Relaxed structures: Pm-3m BaSnO3(100) on I41/a BaMoO4(001)

2 cells of BaSnO3(100) on 1 of BaMoO4(001), with [01-1] along [100]; the film is strained by −4.2% and −4.2% in the plane and +3.1% along its normal. The learned potential PET-MAD placed the film on the substrate, for up to three pairs of terminations. DFT then relaxed up to 6 Å on each side of the interface, with the rest of the substrate held and the rest of the film rigid, and the same atoms of each slab alone.

The interface (16 Ba, 6 Mo, 54 O and 10 Sn atoms), relaxed in r2SCAN+rVV10:
86
Lattice="5.5882 0 0 0 5.5882 0 0 0 51.84" pbc="T T F"
O 4.354 2.029 6.586
O 1.219 3.564 6.585
Ba 2.793 5.587 7.521
Mo 5.584 2.792 7.576
O 0.779 1.482 8.515
O 4.805 4.098 8.524
O 3.495 1.492 9.686
O 2.093 4.094 9.686
Ba 5.588 0.001 10.666
Mo 2.795 2.794 10.669
O 1.496 2.102 11.659
O 4.093 3.486 11.659
O 4.093 0.692 12.831
O 1.496 4.896 12.831
Mo 2.794 0 13.823
Ba 0 2.794 13.823
O 2.102 1.299 14.816
O 3.486 4.29 14.816
O 4.896 1.299 15.987
O 0.692 4.29 15.987
Mo 0 0 16.98
Ba 2.794 2.794 16.98
O 1.299 0.692 17.972
O 4.29 4.896 17.972
O 4.29 2.102 19.143
O 1.299 3.486 19.143
Ba 2.849 0.017 20.109
Mo 0.019 2.755 20.146
O 0.624 1.362 21.079
O 4.825 3.963 21.186
O 1.915 3.777 21.79
O 3.416 1.386 22.569
Mo 2.54 2.818 23.108
Ba 0.102 5.407 23.443
O 1.047 2.369 23.993
O 3.461 4.03 24.039
O 4.653 0.75 25.765
O 1.797 0.298 25.861
Sn 0.674 1.964 26.168
O 5.056 3.552 26.248
Sn 3.438 4.739 26.159
O 2.226 3.179 26.446
O 0.651 1.811 28.266
Ba 3.51 1.964 28.274
Ba 0.708 4.715 28.253
O 3.514 4.88 28.261
O 1.958 3.487 30.344
O 2.267 0.714 30.433
Sn 0.704 1.933 30.402
O 4.748 3.194 30.364
Sn 3.502 4.751 30.4
O 5.061 0.383 30.462
O 0.712 1.944 32.528
Ba 3.506 1.944 32.528
Ba 0.712 4.738 32.528
O 3.506 4.738 32.528
O 2.109 0.547 34.654
O 4.903 0.547 34.654
Sn 0.712 1.944 34.654
O 2.109 3.341 34.654
O 4.903 3.341 34.654
Sn 3.506 4.738 34.654
O 0.712 1.944 36.779
Ba 3.506 1.944 36.779
Ba 0.712 4.738 36.779
O 3.506 4.738 36.779
O 2.109 0.547 38.905
O 4.903 0.547 38.905
Sn 0.712 1.944 38.905
O 2.109 3.341 38.905
O 4.903 3.341 38.905
Sn 3.506 4.738 38.905
O 0.712 1.943 41.024
Ba 3.505 1.943 41.006
Ba 0.711 4.737 41.006
O 3.506 4.737 41.024
O 2.109 0.545 43.139
O 4.904 0.545 43.14
O 2.11 3.339 43.14
O 4.903 3.339 43.139
Sn 0.713 1.942 43.157
Sn 3.507 4.736 43.157
O 0.713 1.941 45.248
Ba 3.508 1.944 45.186
Ba 0.714 4.738 45.186
O 3.507 4.735 45.248

The strained slab of Pm-3m BaSnO3(100) alone (10 Ba, 30 O and 10 Sn atoms), relaxed in r2SCAN+rVV10:
50
Lattice="5.5882 0 0 0 5.5882 0 0 0 33.6" pbc="T T F"
O 1.921 0.366 7.237
O 4.715 0.732 7.235
O 2.287 3.16 7.235
O 5.08 3.526 7.237
Sn 0.707 1.946 7.319
Sn 3.501 4.74 7.319
O 0.706 1.947 9.399
Ba 3.501 1.947 9.354
Ba 0.707 4.741 9.354
O 3.501 4.741 9.399
O 5.079 0.368 11.52
O 2.285 0.731 11.52
Sn 0.706 1.947 11.532
O 4.716 3.162 11.52
O 1.922 3.525 11.52
Sn 3.5 4.741 11.532
O 0.706 1.947 13.657
Ba 3.5 1.947 13.657
Ba 0.706 4.741 13.657
O 3.5 4.741 13.657
O 2.103 0.55 15.782
O 4.897 0.55 15.782
Sn 0.706 1.947 15.782
O 2.103 3.344 15.782
O 4.897 3.344 15.782
Sn 3.5 4.741 15.782
O 0.706 1.947 17.908
Ba 3.5 1.947 17.908
Ba 0.706 4.741 17.908
O 3.5 4.741 17.908
O 2.103 0.55 20.033
O 4.897 0.55 20.033
Sn 0.706 1.947 20.033
O 2.103 3.344 20.033
O 4.897 3.344 20.033
Sn 3.5 4.741 20.033
Ba 3.499 1.946 22.134
Ba 0.705 4.74 22.134
O 0.706 1.947 22.153
O 3.5 4.741 22.153
O 2.104 0.548 24.267
O 4.899 0.548 24.269
Sn 0.707 1.945 24.285
O 2.105 3.342 24.269
O 4.898 3.342 24.267
Sn 3.501 4.739 24.285
Ba 3.503 1.947 26.314
Ba 0.709 4.741 26.314
O 0.707 1.944 26.376
O 3.501 4.739 26.376

The interface (16 Ba, 6 Mo, 54 O and 10 Sn atoms), relaxed in r2SCAN+rVV10:
86
Lattice="5.5882 0 0 0 5.5882 0 0 0 53.76" pbc="T T F"
O 4.354 2.029 7.372
O 1.219 3.564 7.371
Ba 2.793 5.587 8.307
Mo 5.584 2.792 8.362
O 0.779 1.482 9.301
O 4.805 4.098 9.31
O 3.495 1.492 10.472
O 2.093 4.094 10.472
Ba 5.588 0.001 11.452
Mo 2.795 2.794 11.455
O 1.496 2.102 12.445
O 4.093 3.486 12.445
O 4.093 0.692 13.617
O 1.496 4.896 13.617
Mo 2.794 0 14.609
Ba 0 2.794 14.609
O 2.102 1.299 15.602
O 3.486 4.29 15.602
O 4.896 1.299 16.773
O 0.692 4.29 16.773
Mo 0 0 17.765
Ba 2.794 2.794 17.765
O 1.299 0.692 18.758
O 4.29 4.896 18.758
O 4.29 2.102 19.929
O 1.299 3.486 19.929
Ba 2.823 0.011 20.903
Mo 0.012 2.768 20.926
O 0.643 1.411 21.886
O 4.835 3.997 21.955
O 1.96 3.911 22.735
O 3.415 1.304 23.335
Mo 2.592 2.775 23.931
Ba 5.587 5.436 24.178
O 1.134 2.291 24.799
O 3.669 3.751 24.928
O 0.027 5.304 27.103
O 2.795 2.366 27.309
Ba 5.544 2.498 27.259
Ba 2.793 5.229 27.278
Sn 2.797 2.436 29.34
O 1.183 3.64 29.322
O 3.99 4.068 29.315
Sn 0.01 5.252 29.331
O 1.623 0.813 29.404
O 4.428 1.263 29.384
Ba 0.017 2.445 31.513
O 2.808 2.461 31.47
O 0.008 5.223 31.483
Ba 2.812 5.237 31.516
O 1.413 1.048 33.608
O 4.207 1.048 33.608
Sn 2.81 2.445 33.608
O 1.413 3.842 33.608
O 4.207 3.842 33.608
Sn 0.015 5.239 33.608
Ba 0.015 2.445 35.734
O 2.81 2.445 35.734
O 0.015 5.239 35.734
Ba 2.81 5.239 35.734
O 1.413 1.048 37.859
O 4.207 1.048 37.859
Sn 2.81 2.445 37.859
O 1.413 3.842 37.859
O 4.207 3.842 37.859
Sn 0.015 5.239 37.859
Ba 0.015 2.445 39.985
O 2.81 2.445 39.985
O 0.015 5.239 39.985
Ba 2.81 5.239 39.985
O 1.414 1.046 42.105
O 4.208 1.046 42.104
Sn 2.811 2.443 42.098
O 1.413 3.84 42.104
O 4.208 3.84 42.105
Sn 0.017 5.237 42.098
O 2.811 2.443 44.216
O 0.017 5.237 44.216
Ba 0.016 2.443 44.267
Ba 2.81 5.237 44.267
O 4.206 1.042 46.35
Sn 2.812 2.442 46.291
O 1.412 3.836 46.35
Sn 0.018 5.237 46.291
O 1.416 1.044 46.353
O 4.21 3.838 46.353

The strained slab of Pm-3m BaSnO3(100) alone (10 Ba, 30 O and 10 Sn atoms), relaxed in r2SCAN+rVV10:
50
Lattice="5.5882 0 0 0 5.5882 0 0 0 33.6" pbc="T T F"
O 2.818 2.449 7.248
O 0.026 5.243 7.248
Ba 0.024 2.451 7.26
Ba 2.819 5.245 7.26
Sn 2.819 2.449 9.336
Sn 0.025 5.243 9.336
O 1.673 0.801 9.354
O 4.467 1.303 9.352
O 1.171 3.595 9.354
O 3.965 4.096 9.352
Ba 0.025 2.449 11.52
O 2.819 2.449 11.48
O 0.024 5.243 11.48
Ba 2.819 5.243 11.52
O 1.422 1.052 13.613
O 4.216 1.052 13.613
Sn 2.819 2.449 13.613
O 1.422 3.846 13.613
O 4.216 3.846 13.613
Sn 0.025 5.243 13.613
Ba 0.025 2.449 15.738
O 2.819 2.449 15.738
O 0.025 5.243 15.738
Ba 2.819 5.243 15.738
O 1.422 1.052 17.864
O 4.216 1.052 17.864
Sn 2.819 2.449 17.864
O 1.422 3.846 17.864
O 4.216 3.846 17.864
Sn 0.025 5.243 17.864
Ba 0.025 2.449 19.989
O 2.819 2.449 19.989
O 0.025 5.243 19.989
Ba 2.819 5.243 19.989
O 1.423 1.051 22.11
O 4.217 1.051 22.108
Sn 2.82 2.448 22.102
O 1.423 3.845 22.108
O 4.217 3.845 22.11
Sn 0.026 5.242 22.102
O 2.82 2.447 24.221
O 0.026 5.241 24.221
Ba 0.025 2.447 24.272
Ba 2.819 5.242 24.272
Sn 2.821 2.447 26.296
Sn 0.027 5.241 26.296
O 1.425 1.048 26.357
O 4.215 1.047 26.354
O 1.421 3.841 26.354
O 4.219 3.842 26.357
